Relaxed point defects in HfNbC (Pmn21)

Each is one defect in a periodic cell, named by the atoms that it adds and removes. Nearby atoms may have rearranged, and its site needn't be the most stable one. Unless it was free, the lattice is the bulk crystal's, which may come from another functional.

Cu in place of one Hf atom (C16CuHf15Nb16), relaxed in r2SCAN:
48
Lattice="6.4926 -5.2116 -5.3775 6.4926 5.2116 -5.3775 6.4926 5.2116 5.3775" pbc="T T T"
Hf 11.364 -0.146 -8.133
C 9.747 -1.349 -7.094
Nb 11.368 2.725 -6.152
Nb 14.613 2.724 -6.152
Nb 8.109 -2.487 -6.14
Nb 8.095 2.77 -6.096
Hf 9.748 0.133 -5.393
Hf 12.99 0.134 -5.408
Cu 6.497 -5.126 -5.316
C 8.105 -3.862 -4.464
C 8.129 1.332 -4.401
C 11.363 1.353 -4.421
C 14.618 1.353 -4.421
Nb 6.498 -2.782 -3.51
Nb 12.99 2.51 -3.501
Nb 6.498 2.408 -3.385
Nb 9.74 2.474 -3.436
Hf 8.124 5.066 -2.755
Hf 4.867 -0.155 -2.707
Hf 8.128 -0.156 -2.708
Hf 11.41 -0.082 -2.66
Hf 11.353 5.09 -2.699
Hf 14.628 5.089 -2.699
C 6.498 3.866 -1.756
C 12.99 3.853 -1.76
C 6.498 -1.377 -1.744
C 3.217 -1.336 -1.695
C 9.779 -1.336 -1.696
C 9.741 3.863 -1.716
Nb 4.87 2.744 -0.75
Nb 8.125 2.745 -0.75
Nb 11.379 2.724 -0.762
Nb 11.393 7.981 -0.718
Hf 3.275 0.147 -0.012
Hf 6.498 0.142 -0.036
Hf 9.721 0.147 -0.012
Hf 9.741 5.345 -0.016
Hf 12.99 5.342 -0.028
C 11.383 1.349 0.913
C 4.894 1.37 0.983
C 8.101 1.37 0.983
C 11.36 6.544 0.977
Nb 6.498 2.513 1.947
Nb 9.748 7.685 1.942
Nb 3.286 2.485 1.965
Nb 9.71 2.485 1.965
Hf 8.079 5.129 2.717
C 6.498 3.936 3.793

Cu in place of one Nb atom (C16CuHf16Nb15), relaxed in r2SCAN:
48
Lattice="6.4926 -5.2116 -5.3775 6.4926 5.2116 -5.3775 6.4926 5.2116 5.3775" pbc="T T T"
Hf 11.364 -0.103 -8.07
C 9.749 -1.36 -7.088
Nb 11.42 2.682 -6.184
Nb 14.56 2.682 -6.184
Nb 8.137 -2.461 -6.099
Nb 8.118 2.763 -6.122
Hf 6.498 -5.005 -5.358
Hf 9.746 0.136 -5.387
Hf 12.99 0.087 -5.338
C 8.135 -3.831 -4.386
C 8.126 1.379 -4.404
C 11.368 1.36 -4.398
C 14.613 1.36 -4.398
Cu 6.497 -2.71 -3.486
Nb 6.498 2.492 -3.434
Nb 9.746 2.488 -3.446
Nb 12.991 2.49 -3.441
Hf 4.887 -0.141 -2.722
Hf 8.109 -0.141 -2.721
Hf 11.357 -0.108 -2.678
Hf 8.124 5.109 -2.692
Hf 11.368 5.079 -2.695
Hf 14.613 5.079 -2.695
C 6.498 -1.416 -1.805
C 3.273 -1.369 -1.742
C 9.723 -1.369 -1.741
C 12.99 3.849 -1.676
C 6.498 3.876 -1.709
C 9.739 3.852 -1.711
Nb 4.875 2.724 -0.759
Nb 8.121 2.724 -0.759
Nb 11.351 2.75 -0.721
Nb 11.37 7.975 -0.744
Hf 12.991 5.417 -0.067
Hf 3.289 0.097 -0.021
Hf 6.498 0.094 -0.007
Hf 9.706 0.098 -0.021
Hf 9.742 5.348 -0.01
C 4.895 1.339 0.97
C 8.1 1.338 0.97
C 11.355 1.382 0.993
C 11.362 6.59 0.973
Nb 3.287 2.47 1.922
Nb 6.498 2.475 1.948
Nb 9.708 2.47 1.921
Nb 9.742 7.699 1.932
Hf 8.131 5.103 2.699
C 6.498 3.893 3.675

Cu in place of one C atom (C15CuHf16Nb16), relaxed in r2SCAN:
48
Lattice="6.4926 -5.2116 -5.3775 6.4926 5.2116 -5.3775 6.4926 5.2116 5.3775" pbc="T T T"
Hf 11.358 -0.118 -8.089
C 9.734 -1.342 -7.107
Cu 12.992 3.519 -6.662
Nb 8.089 -2.508 -6.221
Nb 10.974 2.514 -6.191
Nb 15.009 2.511 -6.193
Nb 8.075 2.719 -6.123
Hf 6.498 -5.098 -5.372
Hf 12.991 0.157 -5.415
Hf 6.498 0.068 -5.323
Hf 9.733 0.067 -5.333
C 8.138 -3.84 -4.441
C 8.1 1.338 -4.389
C 11.365 1.363 -4.399
C 14.616 1.363 -4.399
Nb 6.497 -2.696 -3.581
Nb 12.991 2.605 -3.618
Nb 9.729 2.491 -3.452
Nb 6.498 2.46 -3.419
Hf 4.815 -0.104 -2.685
Hf 8.181 -0.104 -2.686
Hf 11.39 -0.071 -2.666
Hf 8.13 5.093 -2.711
Hf 11.365 5.18 -2.631
Hf 14.615 5.18 -2.632
C 12.99 3.882 -1.776
C 3.147 -1.324 -1.749
C 9.849 -1.324 -1.749
C 6.498 3.881 -1.724
C 9.754 3.869 -1.73
Nb 4.868 2.746 -0.771
Nb 8.127 2.745 -0.772
Nb 11.399 2.703 -0.844
Nb 11.413 7.93 -0.745
Hf 3.272 0.097 0.006
Hf 9.723 0.096 0.006
Hf 9.755 5.276 0.046
Hf 6.497 0.286 0.073
C 11.349 1.371 0.936
C 4.847 1.401 0.989
C 8.149 1.4 0.988
C 11.388 6.549 0.99
Nb 3.242 2.56 1.837
Nb 9.753 2.559 1.839
Nb 6.498 2.558 1.922
Nb 9.759 7.703 1.925
Hf 8.098 5.141 2.712
C 6.498 3.886 3.656

Sr in place of one Hf atom (C16Hf15Nb16Sr), relaxed in r2SCAN:
48
Lattice="6.4926 -5.2116 -5.3775 6.4926 5.2116 -5.3775 6.4926 5.2116 5.3775" pbc="T T T"
Sr 12.991 0.005 -10.725
Hf 11.317 -0.057 -8.027
C 9.737 -1.334 -7.098
Nb 8.107 2.635 -6.211
Nb 8.146 -2.454 -6.095
Nb 11.356 2.742 -6.117
Nb 14.624 2.742 -6.118
Hf 6.498 0.099 -5.377
Hf 9.744 0.121 -5.371
Hf 12.99 0.155 -5.42
C 8.121 1.334 -4.403
C 11.362 1.369 -4.402
C 14.619 1.369 -4.402
C 8.214 -3.75 -4.323
Nb 9.718 2.499 -3.454
Nb 6.498 -2.707 -3.428
Nb 6.498 2.387 -3.398
Nb 12.99 2.464 -3.428
Hf 4.851 -0.141 -2.695
Hf 8.145 -0.141 -2.695
Hf 11.373 -0.143 -2.733
Hf 11.379 5.087 -2.696
Hf 14.602 5.087 -2.696
Hf 8.171 5.155 -2.649
C 6.498 3.894 -1.794
C 3.218 -1.334 -1.665
C 6.498 -1.35 -1.715
C 9.778 -1.335 -1.665
C 12.99 3.837 -1.719
C 9.751 3.878 -1.721
Nb 4.881 2.754 -0.777
Nb 8.115 2.754 -0.777
Nb 11.381 7.847 -0.834
Nb 11.342 2.758 -0.718
Hf 6.498 0.128 -0.045
Hf 3.271 0.161 0.009
Hf 9.724 0.16 0.009
Hf 9.744 5.333 0.007
C 4.876 1.345 0.941
C 8.12 1.344 0.941
C 11.367 6.546 0.974
C 11.274 1.462 1.054
Nb 6.498 2.454 1.824
Nb 3.323 2.54 1.938
Nb 9.672 2.54 1.938
Nb 9.77 7.711 1.923
Hf 8.115 5.069 2.645
C 6.498 3.714 3.518

Sr in place of one Nb atom (C16Hf16Nb15Sr), relaxed in r2SCAN:
48
Lattice="6.4926 -5.2116 -5.3775 6.4926 5.2116 -5.3775 6.4926 5.2116 5.3775" pbc="T T T"
Hf 11.349 -0.11 -8.098
C 9.774 -1.356 -7.1
Nb 8.218 -2.573 -6.225
Nb 8.143 2.727 -6.148
Nb 11.39 2.728 -6.13
Nb 14.591 2.727 -6.13
Hf 12.99 0.136 -5.383
Hf 9.71 0.082 -5.348
C 11.359 1.341 -4.416
C 14.622 1.341 -4.417
C 8.124 1.393 -4.39
Sr 6.498 -2.492 -3.604
Nb 9.754 2.508 -3.484
Nb 6.498 2.554 -3.479
Nb 12.99 2.478 -3.42
Hf 11.351 -0.13 -2.703
Hf 8.139 5.102 -2.721
Hf 11.378 5.082 -2.651
Hf 14.603 5.082 -2.651
Hf 4.884 0.016 -2.584
Hf 8.111 0.016 -2.584
C 3.286 -1.374 -1.771
C 9.709 -1.374 -1.771
C 6.498 3.884 -1.722
C 9.715 3.855 -1.723
C 6.498 -1.217 -1.557
C 12.99 3.789 -1.589
Nb 11.27 2.639 -0.848
Nb 4.9 2.725 -0.762
Nb 8.096 2.725 -0.763
Nb 11.346 7.939 -0.77
Hf 12.99 5.474 -0.058
Hf 3.342 0.028 0.012
Hf 9.654 0.029 0.011
Hf 12.99 0.091 -0.02
Hf 9.778 5.293 0.03
Hf 6.498 0.135 0.14
C 1.744 1.238 0.842
C 11.252 1.238 0.843
C 4.875 1.355 1.012
C 8.12 1.355 1.012
C 11.364 6.605 0.988
Nb 3.285 2.462 1.893
Nb 9.711 2.462 1.893
Nb 9.734 7.72 1.893
Nb 6.498 2.485 1.961
Hf 8.137 5.082 2.675
C 6.498 3.865 3.652

Sr in place of one C atom (C15Hf16Nb16Sr), relaxed in r2SCAN:
48
Lattice="6.4926 -5.2116 -5.3775 6.4926 5.2116 -5.3775 6.4926 5.2116 5.3775" pbc="T T T"
Hf 11.304 -0.247 -8.178
Sr 12.989 2.143 -7.537
C 9.76 -1.303 -7.087
Nb 8.22 -2.56 -6.279
Nb 8.123 2.826 -6.046
Nb 11.098 2.914 -5.718
Nb 14.882 2.913 -5.719
Hf 9.722 0.135 -5.368
Hf 12.99 0.043 -5.248
C 8.094 -3.773 -4.357
Nb 6.498 -2.074 -4.418
C 8.109 1.39 -4.374
C 11.368 1.275 -4.328
Nb 6.498 2.519 -3.392
Nb 9.732 2.454 -3.393
Nb 12.99 2.472 -3.387
Hf 8.184 4.965 -2.8
Hf 11.379 5.047 -2.76
Hf 14.602 5.047 -2.759
Hf 4.886 -0.08 -2.699
Hf 8.109 -0.08 -2.699
Hf 11.357 -0.145 -2.655
C 3.257 -1.321 -1.709
C 9.739 -1.321 -1.709
C 6.498 3.944 -1.706
C 9.728 3.909 -1.71
C 12.991 3.857 -1.606
Nb 11.268 2.652 -0.902
Nb 4.899 2.775 -0.718
Nb 8.096 2.774 -0.718
Nb 11.365 8.037 -0.669
Hf 3.251 0.237 -0.059
Hf 9.744 0.237 -0.059
Hf 12.99 5.605 -0.131
Hf 6.498 0.135 0.003
Hf 12.99 0.194 -0.016
Hf 9.767 5.346 0.009
C 4.879 1.404 0.998
C 8.117 1.405 0.998
C 11.394 1.439 1.02
C 8.12 6.487 1.049
C 11.379 6.602 1.004
Nb 3.229 2.507 1.953
Nb 6.498 2.473 1.988
Nb 9.767 2.507 1.952
Nb 9.756 7.666 1.984
Hf 8.131 5.066 2.723
C 6.498 3.875 3.694

Re in place of one Hf atom (C16Hf15Nb16Re), relaxed in r2SCAN:
48
Lattice="6.4926 -5.2116 -5.3775 6.4926 5.2116 -5.3775 6.4926 5.2116 5.3775" pbc="T T T"
Hf 11.382 -0.18 -8.14
C 9.737 -1.368 -7.095
Nb 8.083 -2.515 -6.172
Nb 11.367 2.731 -6.151
Nb 14.604 2.731 -6.151
Nb 8.122 2.79 -6.067
Re 6.493 -5.059 -5.351
Hf 9.741 0.124 -5.4
Hf 12.985 0.121 -5.397
C 8.064 -3.896 -4.456
C 8.121 1.346 -4.409
C 11.366 1.346 -4.429
C 14.605 1.346 -4.429
Nb 6.493 -2.75 -3.485
Nb 6.493 2.48 -3.451
Nb 12.985 2.514 -3.514
Nb 9.756 2.466 -3.436
Hf 8.096 5.032 -2.762
Hf 4.875 -0.122 -2.696
Hf 8.11 -0.122 -2.696
Hf 11.382 -0.072 -2.652
Hf 11.351 5.088 -2.701
Hf 14.619 5.088 -2.701
C 12.985 3.856 -1.754
C 6.493 -1.362 -1.733
C 3.236 -1.349 -1.741
C 9.749 -1.349 -1.741
C 6.493 3.847 -1.714
C 9.741 3.843 -1.717
Nb 11.394 2.697 -0.794
Nb 4.863 2.724 -0.748
Nb 8.123 2.724 -0.748
Nb 11.356 8.001 -0.69
Hf 3.263 0.113 -0.013
Hf 6.493 0.14 -0.009
Hf 9.722 0.113 -0.013
Hf 9.737 5.336 -0.022
Hf 12.985 5.332 -0.022
C 11.414 1.316 0.922
C 4.88 1.372 0.993
C 8.105 1.372 0.993
C 11.356 6.557 0.969
Nb 3.219 2.455 1.934
Nb 9.766 2.455 1.934
Nb 9.722 7.678 1.941
Nb 6.493 2.517 2.006
Hf 8.096 5.14 2.725
C 6.493 3.948 3.778

Re in place of one Nb atom (C16Hf16Nb15Re), relaxed in r2SCAN:
48
Lattice="6.4926 -5.2116 -5.3775 6.4926 5.2116 -5.3775 6.4926 5.2116 5.3775" pbc="T T T"
Hf 11.381 -0.094 -8.059
C 9.743 -1.346 -7.099
Nb 11.369 2.698 -6.159
Nb 14.601 2.698 -6.159
Nb 8.11 -2.444 -6.092
Nb 8.112 2.735 -6.132
Hf 9.747 0.143 -5.405
Hf 12.985 0.099 -5.354
C 8.089 -3.82 -4.385
C 8.115 1.356 -4.41
C 11.364 1.36 -4.398
C 14.607 1.36 -4.398
Re 6.493 -2.756 -3.45
Nb 6.493 2.475 -3.433
Nb 9.735 2.472 -3.431
Nb 12.985 2.478 -3.434
Hf 4.866 -0.168 -2.742
Hf 8.12 -0.168 -2.742
Hf 11.362 -0.131 -2.701
Hf 8.097 5.117 -2.682
Hf 11.359 5.081 -2.713
Hf 14.611 5.081 -2.713
C 6.493 -1.419 -1.792
C 3.251 -1.351 -1.708
C 9.734 -1.351 -1.708
C 6.493 3.863 -1.711
C 9.734 3.865 -1.722
C 12.985 3.87 -1.719
Nb 4.868 2.733 -0.758
Nb 8.117 2.733 -0.758
Nb 11.365 7.946 -0.754
Nb 11.368 2.767 -0.714
Hf 6.493 0.097 -0.055
Hf 3.228 0.143 -0.015
Hf 9.757 0.143 -0.015
Hf 12.985 0.142 -0.005
Hf 12.985 5.345 -0.025
Hf 9.73 5.355 -0.027
C 4.879 1.338 0.951
C 8.106 1.338 0.951
C 11.389 1.391 0.992
C 11.363 6.567 0.968
Nb 3.267 2.485 1.936
Nb 6.493 2.473 1.926
Nb 9.718 2.485 1.936
Nb 9.743 7.684 1.947
Hf 8.116 5.081 2.677
C 6.493 3.861 3.663

Re in place of one C atom (C15Hf16Nb16Re), relaxed in r2SCAN:
48
Lattice="6.4926 -5.2116 -5.3775 6.4926 5.2116 -5.3775 6.4926 5.2116 5.3775" pbc="T T T"
Hf 11.375 0.013 -8.033
C 9.771 -1.29 -7.108
Re 12.985 3.037 -6.914
Nb 8.129 -2.52 -6.278
Nb 8.06 2.692 -6.139
Nb 10.889 2.622 -6.003
Nb 15.081 2.622 -6.003
Hf 6.493 -5.157 -5.368
Hf 12.985 0.232 -5.384
Hf 9.687 0.042 -5.293
C 8.149 -3.836 -4.48
C 8.07 1.334 -4.361
C 11.308 1.345 -4.328
Nb 6.493 -2.61 -3.939
Nb 12.985 2.57 -3.559
Nb 6.493 2.527 -3.429
Nb 9.655 2.489 -3.395
Hf 11.406 -0.094 -2.667
Hf 11.342 5.148 -2.676
Hf 14.628 5.148 -2.676
Hf 8.103 5.225 -2.655
Hf 4.864 -0.126 -2.63
Hf 8.121 -0.126 -2.63
C 3.125 -1.316 -1.768
C 9.861 -1.316 -1.768
C 12.985 3.869 -1.791
C 6.493 3.942 -1.702
C 9.707 3.922 -1.731
Nb 11.349 2.691 -0.9
Nb 4.892 2.769 -0.767
Nb 8.093 2.769 -0.767
Nb 11.418 7.903 -0.762
Hf 3.227 0.144 -0.022
Hf 6.493 0.12 0.044
Hf 9.758 0.144 -0.022
Hf 12.985 5.342 -0.014
Hf 9.79 5.253 0.085
C 11.329 1.376 0.898
C 4.861 1.38 0.959
C 8.124 1.38 0.959
C 11.408 6.546 1.017
C 8.169 6.557 1.049
Nb 3.257 2.534 1.854
Nb 6.493 2.509 1.899
Nb 9.728 2.534 1.854
Nb 9.823 7.7 1.982
Hf 8.072 5.117 2.711
C 6.493 3.858 3.644

P in place of one Hf atom (C16Hf15Nb16P), relaxed in r2SCAN:
48
Lattice="6.4926 -5.2116 -5.3775 6.4926 5.2116 -5.3775 6.4926 5.2116 5.3775" pbc="T T T"
Hf 11.353 -0.074 -8.078
C 9.738 -1.34 -7.093
Nb 8.102 -2.501 -6.135
Nb 8.154 2.662 -6.148
Nb 11.353 2.727 -6.135
Nb 14.618 2.727 -6.135
Hf 6.493 0.082 -5.37
Hf 12.985 0.128 -5.394
Hf 9.758 0.096 -5.348
C 8.126 1.335 -4.403
C 11.373 1.354 -4.397
C 14.598 1.354 -4.397
C 8.193 -3.713 -4.319
Nb 6.493 -2.73 -3.489
Nb 6.493 2.521 -3.537
Nb 12.985 2.529 -3.488
Nb 9.755 2.495 -3.446
Hf 4.859 -0.096 -2.661
Hf 8.126 -0.096 -2.661
Hf 8.125 5.137 -2.7
Hf 11.359 5.111 -2.681
Hf 14.611 5.111 -2.681
Hf 11.4 -0.012 -2.582
C 6.493 3.888 -1.788
C 6.493 -1.354 -1.72
C 3.225 -1.318 -1.693
C 9.76 -1.318 -1.693
C 9.74 3.871 -1.716
C 12.985 3.856 -1.741
Nb 4.889 2.722 -0.822
Nb 8.096 2.722 -0.822
Nb 11.376 2.71 -0.757
Nb 11.324 7.874 -0.77
P 12.985 9.807 -0.207
Hf 6.493 0.108 -0.001
Hf 3.215 0.151 0.029
Hf 9.77 0.151 0.029
Hf 9.72 5.308 0.03
C 4.869 1.364 0.944
C 8.117 1.364 0.944
C 11.352 6.547 0.974
C 11.284 1.499 1.059
Nb 6.493 2.487 1.868
Nb 3.323 2.562 1.918
Nb 9.662 2.562 1.918
Nb 9.723 7.706 1.932
Hf 8.077 5.2 2.796
C 6.493 3.742 3.56

P in place of one Nb atom (C16Hf16Nb15P), relaxed in r2SCAN:
48
Lattice="6.4926 -5.2116 -5.3775 6.4926 5.2116 -5.3775 6.4926 5.2116 5.3775" pbc="T T T"
Hf 11.368 -0.049 -8.091
C 9.766 -1.354 -7.122
Nb 8.176 -2.546 -6.212
Nb 8.125 2.686 -6.174
Nb 11.377 2.654 -6.198
Nb 14.594 2.654 -6.198
Hf 9.736 0.097 -5.379
Hf 6.493 0.09 -5.344
Hf 12.985 0.075 -5.35
C 8.109 1.356 -4.404
C 11.361 1.351 -4.422
C 14.61 1.351 -4.422
Nb 6.493 2.521 -3.482
Nb 9.738 2.496 -3.485
Nb 12.985 2.488 -3.463
P 6.493 -2.275 -3.008
Hf 4.863 -0.062 -2.657
Hf 8.122 -0.062 -2.657
Hf 11.348 -0.129 -2.708
Hf 8.11 5.162 -2.713
Hf 11.375 5.11 -2.641
Hf 14.595 5.11 -2.641
C 3.248 -1.379 -1.759
C 9.738 -1.379 -1.759
C 6.493 3.887 -1.74
C 9.712 3.858 -1.745
C 6.493 -1.227 -1.557
C 12.985 3.8 -1.64
Nb 4.882 2.724 -0.773
Nb 8.103 2.724 -0.773
Nb 11.302 2.666 -0.834
Nb 11.352 7.898 -0.797
Hf 3.345 0.018 0.016
Hf 9.64 0.018 0.016
Hf 12.985 0.121 -0.001
Hf 9.741 5.309 -0.001
Hf 6.493 0.141 0.095
C 1.719 1.239 0.777
C 11.266 1.239 0.777
C 4.857 1.365 1.006
C 8.128 1.365 1.006
C 11.369 6.567 0.973
Nb 3.189 2.486 1.853
Nb 6.493 2.51 1.919
Nb 9.797 2.486 1.853
Nb 9.74 7.708 1.893
Hf 8.129 5.083 2.67
C 6.493 3.856 3.662

P in place of one C atom (C15Hf16Nb16P), relaxed in r2SCAN:
48
Lattice="6.4926 -5.2116 -5.3775 6.4926 5.2116 -5.3775 6.4926 5.2116 5.3775" pbc="T T T"
Hf 11.365 -0.125 -8.079
C 9.736 -1.351 -7.105
Nb 8.107 -2.501 -6.174
Nb 8.104 2.716 -6.141
Nb 11.193 2.651 -6.103
Nb 14.777 2.651 -6.103
Hf 6.493 0.084 -5.351
Hf 9.739 0.101 -5.376
Hf 12.985 0.129 -5.395
C 8.143 -3.881 -4.44
C 11.367 1.34 -4.388
C 14.603 1.34 -4.388
C 8.1 1.358 -4.427
Nb 6.493 -2.811 -3.584
Nb 6.493 2.492 -3.451
Nb 12.985 2.51 -3.475
Nb 9.73 2.485 -3.447
Hf 11.373 -0.119 -2.693
Hf 4.743 -0.022 -2.697
Hf 8.242 -0.022 -2.697
Hf 8.112 5.087 -2.701
Hf 11.37 5.11 -2.672
Hf 14.6 5.11 -2.672
P 6.493 -1.397 -1.718
C 3.203 -1.349 -1.723
C 9.782 -1.349 -1.723
C 6.493 3.862 -1.72
C 9.741 3.86 -1.728
C 12.985 3.858 -1.728
Nb 4.873 2.738 -0.76
Nb 8.113 2.738 -0.76
Nb 11.371 2.71 -0.796
Nb 11.373 7.928 -0.763
Hf 3.25 0.109 0.006
Hf 9.735 0.109 0.006
Hf 12.985 0.094 -0.018
Hf 9.739 5.312 0.002
Hf 6.493 0.223 0.087
C 11.335 1.33 0.938
C 4.843 1.38 0.992
C 8.142 1.38 0.992
C 11.378 6.57 0.95
Nb 3.241 2.504 1.902
Nb 6.493 2.508 1.939
Nb 9.744 2.504 1.902
Nb 9.748 7.696 1.931
Hf 8.104 5.093 2.684
C 6.493 3.854 3.658

In in place of one Hf atom (C16Hf15InNb16), relaxed in r2SCAN:
48
Lattice="6.4926 -5.2116 -5.3775 6.4926 5.2116 -5.3775 6.4926 5.2116 5.3775" pbc="T T T"
Hf 11.345 -0.107 -8.065
C 9.732 -1.353 -7.093
Nb 8.113 2.703 -6.162
Nb 8.104 -2.503 -6.142
Nb 11.348 2.731 -6.144
Nb 14.622 2.731 -6.144
Hf 9.739 0.114 -5.376
Hf 12.985 0.143 -5.407
In 6.493 5.131 -5.263
C 8.159 -3.783 -4.376
C 8.12 1.344 -4.412
C 11.357 1.356 -4.415
C 14.613 1.356 -4.415
Nb 6.493 -2.732 -3.465
Nb 9.736 2.491 -3.456
Nb 12.985 2.503 -3.486
Nb 6.493 2.463 -3.432
Hf 4.854 -0.119 -2.689
Hf 8.131 -0.119 -2.689
Hf 11.385 -0.087 -2.672
Hf 8.132 5.104 -2.687
Hf 11.361 5.09 -2.693
Hf 14.609 5.09 -2.693
C 6.493 -1.355 -1.734
C 3.222 -1.335 -1.704
C 9.763 -1.335 -1.704
C 6.493 3.869 -1.742
C 9.746 3.859 -1.715
C 12.985 3.852 -1.746
Nb 4.873 2.729 -0.777
Nb 8.112 2.729 -0.777
Nb 11.373 2.709 -0.764
Nb 11.365 7.914 -0.785
Hf 3.244 0.135 0.002
Hf 6.493 0.115 -0.027
Hf 9.741 0.135 0.002
Hf 9.739 5.326 0.002
Hf 12.985 5.327 -0.012
C 4.866 1.349 0.957
C 8.119 1.349 0.957
C 11.318 1.429 1.002
C 11.358 6.556 0.965
Nb 3.288 2.51 1.938
Nb 6.493 2.465 1.879
Nb 9.697 2.51 1.938
Nb 9.742 7.703 1.921
Hf 8.093 5.125 2.705
C 6.493 3.803 3.589

In in place of one Nb atom (C16Hf16InNb15), relaxed in r2SCAN:
48
Lattice="6.4926 -5.2116 -5.3775 6.4926 5.2116 -5.3775 6.4926 5.2116 5.3775" pbc="T T T"
Hf 11.361 -0.103 -8.073
C 9.754 -1.361 -7.086
Nb 11.401 2.686 -6.181
Nb 14.58 2.685 -6.183
Nb 8.143 -2.498 -6.149
Nb 8.13 2.734 -6.139
Hf 6.498 -5.085 -5.376
Hf 9.74 0.114 -5.368
Hf 12.99 0.102 -5.357
C 8.126 1.374 -4.399
C 11.368 1.355 -4.409
C 14.613 1.355 -4.41
In 6.498 -2.542 -3.586
Nb 6.498 2.508 -3.455
Nb 9.752 2.498 -3.46
Nb 12.991 2.49 -3.441
Hf 4.876 -0.072 -2.659
Hf 8.119 -0.073 -2.659
Hf 11.353 -0.114 -2.689
Hf 8.127 5.109 -2.695
Hf 11.368 5.098 -2.663
Hf 14.612 5.099 -2.662
C 3.266 -1.367 -1.741
C 9.729 -1.367 -1.741
C 12.99 3.849 -1.691
C 6.498 3.87 -1.714
C 9.734 3.851 -1.709
C 6.498 -1.321 -1.642
Nb 4.882 2.719 -0.764
Nb 8.113 2.719 -0.764
Nb 11.345 2.713 -0.771
Nb 11.359 7.946 -0.762
Hf 3.318 0.07 -0.001
Hf 9.678 0.071 -0.002
Hf 9.748 5.326 0.01
Hf 12.99 5.392 -0.034
Hf 6.498 0.132 0.06
C 1.692 1.276 0.904
C 11.304 1.276 0.904
C 4.876 1.355 0.996
C 8.119 1.356 0.996
C 11.362 6.586 0.978
Nb 3.267 2.48 1.92
Nb 6.498 2.495 1.942
Nb 9.729 2.479 1.92
Nb 9.735 7.71 1.917
Hf 8.135 5.098 2.689
C 6.498 3.876 3.659

In in place of one C atom (C15Hf16InNb16), relaxed in r2SCAN:
48
Lattice="6.4926 -5.2116 -5.3775 6.4926 5.2116 -5.3775 6.4926 5.2116 5.3775" pbc="T T T"
Hf 11.349 -0.107 -8.085
C 9.738 -1.35 -7.094
In 12.99 3.305 -6.578
Nb 8.076 -2.525 -6.271
Nb 10.705 2.386 -6.237
Nb 15.275 2.386 -6.238
Nb 8.026 2.708 -6.111
Hf 6.498 -5.12 -5.359
Hf 12.99 0.173 -5.414
Hf 6.498 0.029 -5.287
Hf 9.715 -0.002 -5.272
C 8.157 -3.843 -4.468
C 8.084 1.325 -4.362
C 11.357 1.375 -4.415
C 14.623 1.375 -4.416
Nb 6.498 -2.683 -3.737
Nb 12.99 2.649 -3.672
Nb 9.711 2.511 -3.459
Nb 6.498 2.47 -3.407
Hf 4.809 -0.087 -2.652
Hf 8.186 -0.087 -2.651
Hf 8.139 5.104 -2.707
Hf 11.4 -0.012 -2.641
Hf 11.344 5.239 -2.577
Hf 14.637 5.239 -2.577
C 3.097 -1.285 -1.786
C 9.899 -1.285 -1.785
C 12.99 3.898 -1.815
C 6.498 3.895 -1.716
C 9.751 3.862 -1.717
Nb 11.412 2.687 -0.894
Nb 4.863 2.734 -0.785
Nb 8.133 2.735 -0.785
Nb 11.462 7.92 -0.733
Hf 3.283 0.067 0.029
Hf 9.713 0.067 0.029
Hf 6.498 0.366 0.118
Hf 9.773 5.21 0.105
C 11.332 1.368 0.91
C 4.841 1.433 1.016
C 8.155 1.433 1.016
C 11.404 6.536 1.016
Nb 3.24 2.585 1.802
Nb 9.755 2.585 1.802
Nb 6.498 2.612 1.907
Nb 9.777 7.722 1.918
Hf 8.088 5.199 2.737
C 6.498 3.931 3.627

W in place of one Hf atom (C16Hf15Nb16W), relaxed in r2SCAN:
48
Lattice="6.4926 -5.2116 -5.3775 6.4926 5.2116 -5.3775 6.4926 5.2116 5.3775" pbc="T T T"
Hf 11.385 -0.169 -8.124
C 9.742 -1.362 -7.093
Nb 8.095 -2.501 -6.158
Nb 11.372 2.74 -6.138
Nb 14.609 2.74 -6.138
Nb 8.128 2.783 -6.079
W 6.498 -5.049 -5.363
Hf 9.745 0.136 -5.402
Hf 12.99 0.125 -5.389
C 8.075 -3.894 -4.446
C 11.37 1.35 -4.42
C 14.61 1.35 -4.42
C 8.123 1.354 -4.408
Nb 6.498 -2.747 -3.461
Nb 6.498 2.495 -3.453
Nb 12.99 2.507 -3.489
Nb 9.758 2.468 -3.431
Hf 4.881 -0.123 -2.702
Hf 8.114 -0.123 -2.703
Hf 11.381 -0.091 -2.667
Hf 8.103 5.043 -2.747
Hf 11.36 5.085 -2.707
Hf 14.621 5.085 -2.707
C 6.498 -1.354 -1.727
C 3.247 -1.349 -1.74
C 9.748 -1.349 -1.74
C 9.746 3.85 -1.715
C 6.498 3.852 -1.704
C 12.991 3.861 -1.739
Nb 11.394 2.71 -0.781
Nb 4.869 2.731 -0.744
Nb 8.127 2.731 -0.744
Nb 11.36 7.995 -0.701
Hf 3.261 0.123 -0.02
Hf 6.498 0.143 -0.01
Hf 9.735 0.123 -0.02
Hf 9.743 5.347 -0.025
Hf 12.99 5.345 -0.024
C 11.414 1.318 0.931
C 4.881 1.37 0.987
C 8.115 1.37 0.987
C 11.365 6.566 0.97
Nb 3.224 2.455 1.938
Nb 9.772 2.454 1.938
Nb 9.731 7.68 1.946
Nb 6.498 2.507 2.001
Hf 8.107 5.121 2.71
C 6.498 3.937 3.757
